Relaxed structures from a DFT study of the reaction AlH3(N(CH3)3)* → AlH2(N(CH3)3)* + H* on Ru(0001) precovered with 13.8 Al per nm²

They can include metastable forms and reference structures, such as a clean host or a free molecule. Learned potentials proposed many of the starting structures, and made any amorphous part.

A slab (Al14Ru64), relaxed in rev-vdW-DF2 with the first 32 atoms held:
78
Lattice="10.8425 0 0 -5.4212 9.3898 0 0 0 27.5" pbc="T T F"
Ru 0 1.565 6
Ru 2.711 1.565 6
Ru 5.421 1.565 6
Ru 8.132 1.565 6
Ru -1.355 3.912 6
Ru 1.355 3.912 6
Ru 4.066 3.912 6
Ru 6.777 3.912 6
Ru -2.711 6.26 6
Ru 0 6.26 6
Ru 2.711 6.26 6
Ru 5.421 6.26 6
Ru -4.066 8.607 6
Ru -1.355 8.607 6
Ru 1.355 8.607 6
Ru 4.066 8.607 6
Ru 1.355 0.783 8.138
Ru 4.066 0.783 8.138
Ru 6.777 0.783 8.138
Ru 9.487 0.783 8.138
Ru 0 3.13 8.138
Ru 2.711 3.13 8.138
Ru 5.421 3.13 8.138
Ru 8.132 3.13 8.138
Ru -1.355 5.477 8.138
Ru 1.355 5.477 8.138
Ru 4.066 5.477 8.138
Ru 6.777 5.477 8.138
Ru -2.711 7.825 8.138
Ru 0 7.825 8.138
Ru 2.711 7.825 8.138
Ru 5.421 7.825 8.138
Ru -1.352 3.908 10.238
Ru -2.713 6.255 10.232
Ru 0.008 6.255 10.23
Ru -4.067 8.608 10.236
Ru -1.353 8.612 10.232
Ru 1.361 8.607 10.238
Ru 0.003 1.566 10.252
Ru 2.711 1.562 10.252
Ru 5.427 1.562 10.253
Ru 8.132 1.565 10.254
Ru 1.356 3.91 10.252
Ru 4.07 3.91 10.255
Ru 6.782 3.909 10.253
Ru 2.713 6.26 10.252
Ru 5.424 6.261 10.252
Ru 4.067 8.604 10.252
Ru -1.353 5.507 12.332
Ru -2.685 7.81 12.332
Ru -0.024 7.808 12.332
Ru 1.364 0.769 12.396
Ru 4.068 0.77 12.359
Ru 6.768 0.767 12.4
Ru 9.487 0.783 12.396
Ru -0.006 3.145 12.399
Ru 2.709 3.127 12.378
Ru 5.427 3.127 12.377
Ru 8.141 3.145 12.4
Ru 1.344 5.484 12.361
Ru 4.067 5.48 12.378
Ru 6.789 5.482 12.359
Ru 2.695 7.823 12.399
Ru 5.437 7.825 12.396
Al -1.356 7.043 14.43
Al 2.756 1.515 14.485
Al 5.384 1.514 14.489
Al 0.028 1.577 14.484
Al 8.112 1.576 14.485
Al 4.072 3.909 14.48
Al 1.343 3.968 14.487
Al 6.801 3.97 14.489
Al -1.349 4.197 14.473
Al 2.656 6.243 14.487
Al 5.487 6.246 14.485
Al -3.823 8.467 14.471
Al 1.112 8.46 14.473
Al 4.07 8.577 14.484
